Relaxed structures: Fm-3m ErSb(100) on Fm-3m Cu(111)

3 cells of ErSb(100) on 10 of Cu(111), with [011] along [1-21]; the film is strained by +1.0% and −2.8% in the plane and +0.4% along its normal. The learned potential PET-MAD placed the film on the substrate, for up to three pairs of terminations. DFT then relaxed up to 6 Å on each side of the interface, with the rest of the substrate held and the rest of the film rigid, and the same atoms of each slab alone.

The interface (60 Cu, 12 Er and 12 Sb atoms), relaxed in r2SCAN+rVV10:
84
Lattice="0 4.3716 0 -12.6197 0 0 0 0 35.84" pbc="T T F"
Cu -11.357 0.724 6.901
Cu -8.833 0.724 6.901
Cu -6.309 0.724 6.901
Cu -3.785 0.724 6.901
Cu -1.261 0.724 6.901
Cu -10.095 2.909 6.901
Cu -7.571 2.909 6.901
Cu -5.047 2.909 6.901
Cu -2.523 2.909 6.901
Cu 0.001 2.909 6.901
Cu -10.096 1.452 8.929
Cu -7.572 1.452 8.929
Cu -5.048 1.452 8.929
Cu -2.524 1.452 8.929
Cu 0 1.452 8.929
Cu -11.358 3.638 8.929
Cu -8.834 3.638 8.929
Cu -6.31 3.638 8.929
Cu -3.786 3.638 8.929
Cu -1.262 3.638 8.929
Cu -12.615 0.002 10.961
Cu -10.091 0.002 10.961
Cu -7.567 0.002 10.961
Cu -5.043 0.002 10.961
Cu -2.519 0.002 10.961
Cu -11.353 2.188 10.961
Cu -8.829 2.188 10.961
Cu -6.305 2.188 10.961
Cu -3.781 2.188 10.961
Cu -1.257 2.188 10.961
Cu -11.354 0.728 13.004
Cu -8.827 0.728 13.002
Cu -6.309 0.724 13.006
Cu -3.778 0.724 13.007
Cu -1.26 0.729 13.002
Cu -12.61 2.92 13.011
Cu -10.098 2.919 13.012
Cu -7.566 2.92 13.009
Cu -5.042 2.914 13.019
Cu -2.522 2.92 13.01
Cu -5.046 1.435 15.042
Cu -10.078 1.452 15.037
Cu -7.572 1.462 15.044
Cu -2.514 1.463 15.046
Cu -0.011 1.458 15.038
Cu -8.843 3.638 15.055
Cu -6.297 3.633 15.073
Cu -3.787 3.639 15.08
Cu -1.249 3.643 15.054
Cu -11.354 3.665 15.082
Cu -7.575 0.009 17.049
Cu -11.351 2.188 17.033
Cu -12.613 0.02 17.125
Cu -10.096 0.007 17.134
Cu -2.513 0.018 17.067
Cu -8.822 2.208 17.131
Cu -6.304 2.159 17.105
Cu -3.792 2.16 17.093
Cu -1.266 2.223 17.132
Cu -5.044 4.321 17.146
Sb -9.332 1.09 19.482
Sb -5.122 1.143 19.465
Sb -0.917 1.075 19.475
Er -7.231 3.292 19.648
Er -11.433 3.276 19.651
Er -3.016 3.288 19.653
Er -9.329 1.101 22.595
Er -5.123 1.104 22.593
Er -0.915 1.1 22.594
Sb -11.433 3.287 22.655
Sb -7.225 3.288 22.652
Sb -3.02 3.287 22.654
Sb -9.33 1.104 25.632
Sb -5.123 1.104 25.632
Sb -0.917 1.104 25.632
Er -11.432 3.289 25.717
Er -7.225 3.289 25.717
Er -3.019 3.289 25.717
Er -9.332 1.105 28.632
Er -5.126 1.105 28.632
Er -0.919 1.105 28.632
Sb -11.435 3.29 28.913
Sb -7.228 3.29 28.913
Sb -3.022 3.29 28.913

The strained slab of Fm-3m ErSb(100) alone (12 Er and 12 Sb atoms), relaxed in r2SCAN+rVV10:
24
Lattice="0 4.3716 0 -12.6197 0 0 0 0 23.04" pbc="T T F"
Sb -9.331 1.096 6.805
Sb -5.124 1.096 6.804
Sb -0.917 1.096 6.805
Er -11.434 3.282 7.067
Er -7.227 3.281 7.067
Er -3.021 3.282 7.067
Er -9.328 1.094 9.945
Er -5.122 1.093 9.946
Er -0.915 1.094 9.945
Sb -7.225 3.279 10.05
Sb -3.018 3.279 10.05
Sb -11.432 3.279 10.05
Sb -9.326 1.089 13.027
Sb -5.12 1.089 13.027
Sb -0.913 1.089 13.027
Er -11.428 3.274 13.112
Er -7.222 3.274 13.112
Er -3.015 3.274 13.112
Er -9.329 1.091 16.027
Er -5.122 1.091 16.027
Er -0.916 1.091 16.027
Sb -11.431 3.276 16.308
Sb -7.225 3.276 16.308
Sb -3.018 3.276 16.308
